Relaxed structures: Fm-3m Ac(111) on P63/mmc Mg(10-10)

7 cells of Ac(111) on 6 of Mg(10-10), with [12-3] along [0001]; the film is strained by +2.8% and −1.1% in the plane and −0.4% along its normal. The learned potential PET-MAD placed the film on the substrate, for up to three pairs of terminations. DFT then relaxed up to 6 Å on each side of the interface, with the rest of the substrate held and the rest of the film rigid, and the same atoms of each slab alone.

The interface (Ac28Mg60), relaxed in r2SCAN+rVV10:
88
Lattice="0 10.473 0 -9.4253 -5.2365 0 0 0 38.4" pbc="T T F"
Mg -6.287 -1.312 7.291
Mg -3.146 -1.312 7.291
Mg -6.287 3.925 7.291
Mg -3.146 3.925 7.291
Mg -0.004 3.925 7.291
Mg -0.004 9.161 7.291
Mg -7.858 -3.93 8.055
Mg -7.858 1.307 8.055
Mg -4.717 1.307 8.055
Mg -1.575 1.307 8.055
Mg -4.717 6.543 8.055
Mg -1.575 6.543 8.055
Mg -7.857 -1.31 9.981
Mg -4.716 -1.31 9.981
Mg -7.857 3.926 9.981
Mg -4.716 3.926 9.981
Mg -1.574 3.926 9.981
Mg -1.574 9.163 9.981
Mg -6.285 1.31 10.833
Mg -3.144 1.31 10.833
Mg -0.002 1.31 10.833
Mg -6.285 6.546 10.833
Mg -3.144 6.546 10.833
Mg -0.002 6.546 10.833
Mg -6.284 -1.309 12.687
Mg -3.142 -1.309 12.687
Mg -6.284 3.927 12.687
Mg -3.142 3.927 12.687
Mg 0 3.927 12.687
Mg 0 9.164 12.687
Mg -7.854 -3.927 13.594
Mg -7.854 1.309 13.594
Mg -4.713 1.309 13.594
Mg -1.571 1.309 13.594
Mg -4.713 6.546 13.594
Mg -1.571 6.546 13.594
Mg -7.869 -1.309 15.408
Mg -4.669 -1.285 15.424
Mg -4.715 3.929 15.543
Mg -1.602 3.91 15.467
Mg -7.859 3.934 15.552
Mg -1.563 9.181 15.553
Mg -6.276 1.344 16.319
Mg -0.001 6.541 16.276
Mg -6.284 6.554 16.289
Mg -3.144 6.561 16.289
Mg 0.001 1.274 16.395
Mg -3.144 1.342 16.459
Mg -6.254 -1.245 18.012
Mg -0.021 3.855 18.142
Mg -3.135 -1.154 18.417
Mg -3.16 3.914 18.535
Mg -6.307 3.992 18.491
Mg -9.392 3.927 18.655
Mg -7.941 1.086 18.934
Mg -1.579 6.492 18.926
Mg -4.657 6.783 18.936
Mg -7.713 -3.741 19.043
Mg -4.884 1.333 19.19
Mg -1.489 1.352 19.254
Ac -6.071 -1.401 21.537
Ac -0.646 4.353 21.643
Ac -4.714 5.088 21.839
Ac -2.072 8.319 21.802
Ac -7.43 2.328 21.972
Ac -8.776 -4.575 22.119
Ac -3.309 1.501 22.224
Ac -8.246 -2.042 25.034
Ac -4.254 7.669 24.996
Ac -5.571 0.905 25.143
Ac -2.769 3.956 25.099
Ac -0.171 6.909 25.074
Ac -1.49 0.11 25.198
Ac -6.814 4.634 25.158
Ac -6.557 -3.396 28.366
Ac -3.864 -0.404 28.366
Ac -7.903 0.344 28.366
Ac -1.171 2.588 28.366
Ac -5.21 3.336 28.366
Ac -9.25 4.085 28.366
Ac -2.517 6.329 28.366
Ac -8.771 -4.038 31.438
Ac -6.078 -1.045 31.438
Ac -3.385 1.947 31.438
Ac -7.425 2.695 31.438
Ac -0.692 4.939 31.438
Ac -4.732 5.687 31.438
Ac -2.039 8.68 31.438

The strained slab of Fm-3m Ac(111) alone (Ac28), relaxed in r2SCAN+rVV10:
28
Lattice="0 10.473 0 -9.4253 -5.2365 0 0 0 22.4" pbc="T T F"
Ac -8.641 -4.476 6.415
Ac -5.947 -1.483 6.414
Ac -3.255 1.51 6.415
Ac -7.294 2.256 6.415
Ac -0.562 4.501 6.415
Ac -4.601 5.25 6.416
Ac -1.909 8.242 6.415
Ac -8.149 -2.118 9.521
Ac -1.417 0.126 9.521
Ac -5.456 0.874 9.522
Ac -2.762 3.868 9.522
Ac -6.802 4.614 9.522
Ac -0.07 6.86 9.521
Ac -4.109 7.607 9.521
Ac -6.269 -3.102 12.816
Ac -3.576 -0.109 12.816
Ac -7.615 0.639 12.816
Ac -0.883 2.883 12.816
Ac -4.923 3.631 12.816
Ac -8.962 4.379 12.816
Ac -2.23 6.623 12.816
Ac -8.483 -3.743 15.888
Ac -5.79 -0.751 15.888
Ac -3.098 2.241 15.888
Ac -7.137 2.99 15.888
Ac -0.405 5.234 15.888
Ac -4.444 5.982 15.888
Ac -1.751 8.974 15.888
